Relaxed structures from a DFT study of interstitial H in a stack of amorphous HfO2 between W(110) electrodes with 6.2 more O per nm²

They can include metastable forms and reference structures, such as a clean host or a free molecule. Learned potentials proposed many of the starting structures, and made any amorphous part.

A periodic cell (HHf52O118W80), relaxed in HSE06:
251
Lattice="10.3903 0 0 -0.9665 10.9352 0 -1.0394 0.0606 28.8357" pbc="T T T"
W 7.826 2.575 0.046
W 7.666 5.382 0.027
W 5.126 6.031 0.003
W 2.485 6.714 0.02
W 7.113 10.831 0.042
W 0.1 2.042 0.084
W 5.12 3.364 0.054
W 2.5 4.061 0.108
W -0.133 4.83 0.355
W 1.555 0.328 2.207
W 9.301 1.008 2.242
W 3.975 2.37 2.202
W 6.414 4.413 2.237
W 6.163 7.15 2.188
W 3.513 7.866 2.192
W 0.839 8.539 2.156
W 8.573 9.205 2.192
W 5.924 9.885 2.169
W 3.239 10.597 2.161
W 6.625 1.686 2.254
W 1.333 3.029 2.271
W 9.044 3.722 2.294
W 3.743 5.101 2.251
W 1.093 5.825 2.288
W 8.792 6.526 2.251
W 5.41 0.688 4.432
W 4.945 6.167 4.44
W 7.362 8.211 4.443
W 4.688 8.907 4.414
W -0.618 10.248 4.444
W 2.751 1.352 4.476
W 0.101 2.042 4.505
W 7.83 2.731 4.48
W 5.167 3.419 4.475
W 2.519 4.1 4.473
W -0.152 4.777 4.478
W 7.585 5.46 4.464
W 2.287 6.849 4.468
W -0.383 7.521 4.468
W 2.033 9.575 4.461
W 7.114 10.934 4.465
W 3.497 7.879 6.645
W 5.908 9.896 6.636
W 9.306 0.991 6.702
W 6.63 1.715 6.676
W 3.96 2.395 6.692
W 6.395 4.43 6.707
W 3.751 5.105 6.691
W 1.023 5.799 6.664
W 6.143 7.174 6.65
W 0.802 8.573 6.67
W 8.56 9.2 6.699
W 3.241 10.587 6.71
W 1.56 0.321 6.781
W 1.311 3.062 6.763
W 9.046 3.762 6.756
W 8.813 6.473 6.757
W 2.202 6.871 8.585
W 5.487 0.717 8.741
W 8.109 0.038 8.846
W 2.561 4.179 8.839
W 4.934 6.159 8.826
W 7.322 8.172 8.839
W 7.937 2.694 8.894
W -0.339 7.393 8.949
W 4.759 8.811 8.892
W -0.548 10.14 8.915
W 0.215 2.019 9.007
W 5.279 3.354 8.999
W 7.482 5.42 8.996
W 2.085 9.644 9
W 3.067 1.475 9.061
W -0.089 4.65 9.181
O 3.222 5.927 10.166
O 8.196 6.98 10.24
O 7.967 9.659 10.175
O 5.433 10.403 10.161
O 8.347 4.127 10.342
O 5.763 4.965 10.326
O 0.694 0.614 10.403
O 3.549 3.198 10.354
O 3.414 8.727 10.497
O 8.365 1.371 10.627
O 0.357 3.186 10.644
O 0.149 6.194 10.725
O 3.159 0.091 10.78
Hf 1.856 7.514 11.38
Hf 6.885 2.725 11.613
Hf 4.022 4.84 11.818
O 0.096 8.482 11.811
Hf 3.889 10.374 11.881
Hf 6.987 10.43 11.874
Hf 0.555 10.469 11.986
Hf 9.1 7.084 12.12
O 6.329 0.907 12.193
Hf -0.094 2.223 12.391
O 9.86 0.046 12.493
O 5.442 9.158 12.485
O 2.422 6.077 12.626
O 5.534 3.644 12.698
O 2.39 9.097 12.722
O 1.74 1.455 12.825
O 7.903 8.664 12.796
O 8.367 2.859 13.051
O 4.991 6.086 13.088
O 7.637 6.078 13.177
O 0.268 3.899 13.417
O 3.187 3.85 13.409
O 4.144 0.287 13.677
O -0.179 6.304 13.67
Hf 6.185 7.627 13.717
O 0.321 9.785 14.075
O 7.764 0.047 14.245
Hf 3.078 1.963 14.317
Hf 8.847 4.857 14.292
Hf 1.639 5.114 14.279
O -0.4 1.319 14.545
Hf 8.751 10.089 14.498
Hf 5.218 4.592 14.639
Hf 2.242 9.637 14.779
O 4.524 8.571 14.866
O 7.041 3.822 15.024
Hf 8.074 2.02 15.114
O 7.37 8.607 15.238
O 4.622 2.715 15.383
O 1.865 3.17 15.503
O 3.476 5.431 15.52
O 5.893 6.472 15.514
O 9.472 3.468 15.714
Hf 5.442 10.184 15.687
O 2.284 0.598 15.758
O 8.516 5.852 16.049
O 2.261 8.003 15.978
O 0.903 5.511 16.21
O 6.669 1.216 16.32
O 3.486 10.486 16.286
Hf 0.483 1.714 16.379
O -1.324 10.552 16.395
Hf 4.217 7.205 16.683
H 8.963 1.59 16.801
Hf 7.453 7.401 16.989
Hf 2.541 4.303 17.235
O 5.902 9.124 17.229
Hf 5.24 2.271 17.333
O -0.939 7.995 17.31
Hf -0.93 4.656 17.425
O 4.919 4.246 17.469
Hf 1.037 7.38 17.541
Hf 3.087 0.083 17.799
O 3.254 2.199 17.787
O 0.621 3.242 17.792
O 2.875 6.247 17.841
O 0.975 9.43 17.871
O 5.771 6.598 18.017
O 7.837 3.518 18.188
O 0.967 0.81 18.257
Hf -1.096 9.869 18.306
O 5.201 0.476 18.542
O 0.243 5.732 18.601
O 8.08 5.981 18.649
O 4.092 8.541 18.747
O 8.329 0.183 18.831
O 7.623 8.556 18.843
Hf 6.334 4.848 18.871
O 2.333 4.142 19.282
Hf 5.781 9.738 19.298
O 5.832 2.798 19.439
Hf 7.985 1.992 19.624
O 1.544 7.598 19.576
Hf 1.565 2.259 19.732
O 2.88 0.482 19.835
O -0.555 2.458 20.147
Hf 1.344 5.598 20.248
O -0.787 9.597 20.324
Hf 4.715 1.267 20.436
Hf 7.978 7.193 20.354
Hf 3.179 8.176 20.465
O 6.727 5.522 20.794
O 4.119 10.06 20.829
O 6.874 0.814 20.869
O 6.325 8.45 20.927
O -0.535 6.609 21.028
O 3.274 2.562 21.107
O 3.118 6.211 21.147
O 1.008 4.077 21.545
O 7.816 3.102 21.642
O 1.027 1.351 21.669
O 1.912 9.18 21.749
Hf 0.238 10.206 21.843
Hf -0.53 2.98 22.218
O 4.89 1.188 22.544
O 7.804 7.063 22.599
O 4.052 8.104 22.66
Hf 7.15 4.916 22.8
Hf 6.937 1.429 22.882
Hf 3.505 10.12 22.86
Hf 2.501 2.286 22.974
Hf -0.493 6.816 23.033
Hf 6.065 8.136 22.96
O -1.215 4.84 23.143
O 8.942 1.302 23.189
Hf 3.376 6.09 23.162
O -0.682 8.965 23.186
O 2.674 0.179 23.3
O 5.716 10.166 23.321
O 5.458 6.093 23.356
O 1.465 6.751 23.532
O 3.039 4.182 23.625
O 6.372 3.276 23.668
O 0.631 2.55 23.923
O 3.701 10.175 24.921
O 6.831 1.213 25.087
Hf -0.731 1.407 25.082
O 3.085 2.062 25.054
O -0.786 7.047 25.083
O 6.051 8.166 25.056
O 0.846 0.152 25.179
O 7.289 5.327 25.204
O 7.854 10.396 25.206
O 3.418 6.396 25.29
O 1.169 8.981 25.253
Hf -0.89 9.201 25.289
Hf 1.896 10.975 25.413
O 8.742 3.162 25.516
O 1.005 4.975 25.607
Hf 5.778 10.172 25.627
Hf 6.58 3.178 25.727
Hf 2.862 4.003 25.726
O 4.877 4.34 25.747
Hf 1.486 7.035 25.763
Hf 5.528 6.312 25.953
Hf -1.1 5.092 26.148
O 0.083 6.673 27.306
O 2.807 0.187 27.446
O 7.198 4.085 27.435
O 4.754 7.652 27.45
O -0.643 9.136 27.422
O 4.58 10.43 27.447
O -0.058 1.02 27.461
O 5.19 2.289 27.535
O 2.432 2.982 27.52
O 2.128 8.283 27.514
O 7.009 9.704 27.502
O -0.305 3.834 27.681
W -1.674 10.345 28.749
W 4.434 0.65 28.771
W 1.706 1.346 28.766
W -1.251 7.519 28.759
W 6.455 8.048 28.753
W 3.734 8.84 28.757
W 1.08 9.557 28.763

A periodic cell (HHf52O118W80), relaxed in HSE06:
251
Lattice="10.3903 0 0 -0.9665 10.9352 0 -1.0394 0.0606 28.8357" pbc="T T T"
W 7.865 2.588 0.033
W 5.147 3.365 0.046
W 7.688 5.388 0.011
W 2.496 6.712 0.012
W 7.129 10.833 0.038
W 0.122 2.047 0.073
W 2.515 4.061 0.1
W -0.108 4.829 0.355
W 1.576 0.328 2.2
W 9.325 1.01 2.235
W 6.65 1.687 2.243
W 3.998 2.37 2.197
W 6.438 4.411 2.228
W 3.766 5.101 2.241
W 8.814 6.52 2.243
W 6.185 7.147 2.177
W 3.539 7.865 2.189
W 0.862 8.536 2.153
W 8.593 9.204 2.181
W 5.949 9.888 2.161
W 3.257 10.601 2.151
W 1.358 3.028 2.265
W 9.066 3.723 2.289
W 1.121 5.825 2.287
W 5.44 0.679 4.427
W 4.967 6.159 4.434
W 7.384 8.205 4.435
W 4.71 8.895 4.394
W -0.589 10.241 4.436
W 2.779 1.348 4.469
W 0.129 2.039 4.494
W 7.856 2.725 4.47
W 5.193 3.413 4.463
W 2.547 4.093 4.466
W -0.127 4.769 4.472
W 7.61 5.451 4.455
W 2.312 6.84 4.463
W -0.358 7.515 4.457
W 2.059 9.572 4.455
W 7.139 10.927 4.453
W 6.17 7.158 6.644
W 3.531 7.88 6.643
W 5.94 9.891 6.637
W 9.346 0.98 6.673
W 6.65 1.715 6.66
W 3.996 2.387 6.682
W 6.423 4.417 6.702
W 3.78 5.096 6.682
W 1.047 5.79 6.652
W 8.838 6.458 6.745
W 0.833 8.563 6.666
W 8.596 9.178 6.68
W 3.273 10.577 6.703
W 1.592 0.31 6.775
W 1.343 3.056 6.752
W 9.075 3.744 6.757
W 2.226 6.865 8.575
W 5.527 0.708 8.75
W 7.127 10.887 8.722
W 2.581 4.178 8.823
W 4.957 6.142 8.823
W 7.343 8.124 8.835
W 8.011 2.644 8.886
W -0.315 7.374 8.927
W 4.773 8.794 8.9
W -0.549 10.126 8.91
W 3.105 1.471 9.041
W 0.255 2.001 9
W 5.3 3.328 9.011
W 7.494 5.403 8.995
W 2.097 9.647 9.015
W -0.069 4.637 9.175
O 7.982 9.683 10.144
O 3.245 5.934 10.161
O 5.486 10.408 10.177
O 8.396 4.122 10.319
O 5.794 4.939 10.342
O 8.188 6.953 10.266
O 0.627 0.607 10.436
O 3.556 3.193 10.356
O 3.433 8.732 10.513
O 0.403 3.182 10.653
O 0.164 6.2 10.733
O 3.125 0.112 10.796
O 8.483 1.49 11.001
Hf 1.851 7.51 11.361
Hf 6.86 2.715 11.529
Hf 4.019 4.821 11.77
Hf 3.881 10.389 11.846
Hf 6.979 10.423 11.844
O 0.102 8.443 11.919
Hf 0.528 10.439 11.954
Hf 9.107 7.048 12.111
O 6.288 0.921 12.193
Hf -0.186 2.16 12.296
O 5.415 9.163 12.511
O 8.9 10.885 12.547
O 2.403 6.047 12.605
O 5.532 3.636 12.707
O 2.372 9.11 12.731
O 1.68 1.406 12.849
O 7.878 8.62 12.799
O 8.321 2.96 13.094
O 4.983 6.086 13.055
O 7.655 6.026 13.209
O 3.175 3.821 13.378
O 0.206 3.816 13.491
O 4.143 0.272 13.688
O -0.183 6.241 13.686
Hf 6.174 7.61 13.685
Hf 3.082 1.943 14.245
Hf 1.596 5.067 14.221
O 0.281 9.723 14.202
O 6.746 10.937 14.205
Hf 8.827 4.826 14.306
O -0.471 1.28 14.548
Hf 8.722 10.065 14.51
Hf 5.226 4.551 14.569
Hf 2.22 9.621 14.761
Hf 7.983 1.989 14.895
O 4.559 8.51 14.911
O 7.014 3.809 15.066
O 7.353 8.595 15.256
O 4.655 2.66 15.368
O 1.874 3.134 15.485
O 3.468 5.373 15.485
O 5.906 6.409 15.472
O 2.285 0.608 15.745
Hf 5.44 10.156 15.696
O 9.313 3.174 15.925
O 2.27 7.931 15.912
O 8.517 5.792 16.092
O 0.867 5.431 16.187
Hf 0.547 1.717 16.328
O 3.501 10.471 16.276
O 6.823 1.208 16.38
Hf 4.183 7.056 16.528
O 8.821 10.755 16.488
Hf 7.456 7.432 17.008
Hf 2.521 4.266 17.23
O -0.92 8.028 17.217
Hf 5.3 2.315 17.299
O 6.002 9.267 17.295
O 4.904 4.272 17.473
Hf -0.966 4.617 17.464
Hf 1.049 7.34 17.482
H 8.128 0.518 17.745
O 3.304 2.222 17.735
Hf 3.131 0.123 17.777
O 0.634 3.213 17.776
O 2.852 6.222 17.807
O 1.024 9.428 17.767
O 5.739 6.668 17.978
O 1.016 0.816 18.2
O 7.768 3.545 18.24
Hf -0.964 9.848 18.269
O 5.217 0.543 18.533
O 0.211 5.735 18.587
O 8.251 0.392 18.699
O 8.042 6.01 18.651
O 4.108 8.614 18.81
Hf 6.271 4.923 18.881
O 7.711 8.617 18.88
O 2.295 4.142 19.285
Hf 5.705 9.755 19.346
O 5.795 2.874 19.527
O 1.521 7.62 19.516
O 2.888 0.529 19.801
Hf 7.892 2.196 19.805
Hf 1.543 2.261 19.753
O -0.573 2.535 20.154
Hf 1.315 5.621 20.246
O -0.745 9.834 20.279
Hf 7.934 7.198 20.382
Hf 4.688 1.308 20.451
Hf 3.118 8.219 20.479
O 6.69 5.537 20.802
O 4.077 10.109 20.84
O 6.92 0.772 20.858
O 6.296 8.471 20.925
O -0.562 6.684 21.016
O 3.24 2.584 21.116
O 3.074 6.252 21.134
O 0.986 4.149 21.578
O 1.006 1.413 21.685
O 7.791 3.121 21.675
O 1.856 9.22 21.744
Hf 0.198 10.263 21.91
Hf -0.528 3.03 22.274
O 4.897 1.212 22.532
O 7.766 7.089 22.601
O 4.012 8.137 22.644
Hf 6.932 1.399 22.941
Hf 7.101 4.944 22.887
Hf 3.478 10.149 22.874
Hf 2.485 2.33 23.008
Hf -0.523 6.844 23.047
Hf 6.028 8.152 22.973
O -1.245 4.874 23.119
O 8.942 1.333 23.208
Hf 3.333 6.116 23.169
O -0.739 8.984 23.178
O 2.666 0.222 23.287
O 5.414 6.123 23.332
O 5.692 10.183 23.315
O 1.432 6.782 23.519
O 3.03 4.212 23.633
O 6.349 3.262 23.681
O 0.623 2.594 23.946
O 3.679 10.199 24.92
O 0.834 0.167 25.13
O 6.807 1.207 25.089
Hf -0.744 1.425 25.137
O 3.069 2.085 25.057
O 7.257 5.349 25.143
O -0.818 7.073 25.084
O 6.03 8.181 25.05
O 1.146 9.001 25.238
O 7.837 10.425 25.218
O 3.396 6.424 25.279
Hf -0.912 9.216 25.312
Hf 2.842 0.06 25.429
O 8.713 3.184 25.49
O 0.985 5 25.602
O 4.861 4.362 25.736
Hf 5.772 10.17 25.668
Hf 6.541 3.172 25.752
Hf 2.837 4.041 25.759
Hf 1.462 7.053 25.775
Hf 5.504 6.322 25.978
Hf -1.149 5.108 26.198
O 0.073 6.686 27.302
O 2.822 0.188 27.443
O -0.051 1.033 27.423
O 7.242 4.124 27.392
O 4.755 7.669 27.44
O -0.635 9.148 27.411
O 4.588 10.437 27.443
O 5.23 2.318 27.502
O 2.447 2.98 27.512
O 2.131 8.285 27.502
O 7.012 9.693 27.491
O -0.293 3.827 27.667
W 6.471 8.044 28.744
W -1.654 10.354 28.748
W 4.456 0.658 28.772
W 1.725 1.35 28.762
W 4.11 6.092 28.829
W -1.241 7.522 28.762
W 3.737 8.843 28.76
W 1.089 9.553 28.766
